Relaxed crystal structures

CeSi (Pnma), relaxed in r2SCAN:
{"group": "Pnma", "cell": {"a": 8.281, "b": 3.962, "c": 5.962}, "sites": [["Ce", "4c", 0.1795, 0.25, 0.1147], ["Si", "4c", 0.0334, 0.25, 0.6149]]}

SrSi (Pnma), relaxed in r2SCAN:
{"group": "Pnma", "cell": {"a": 8.908, "b": 4.047, "c": 6.119}, "sites": [["Sr", "4c", 0.181, 0.25, 0.1085], ["Si", "4c", 0.0323, 0.25, 0.6066]]}
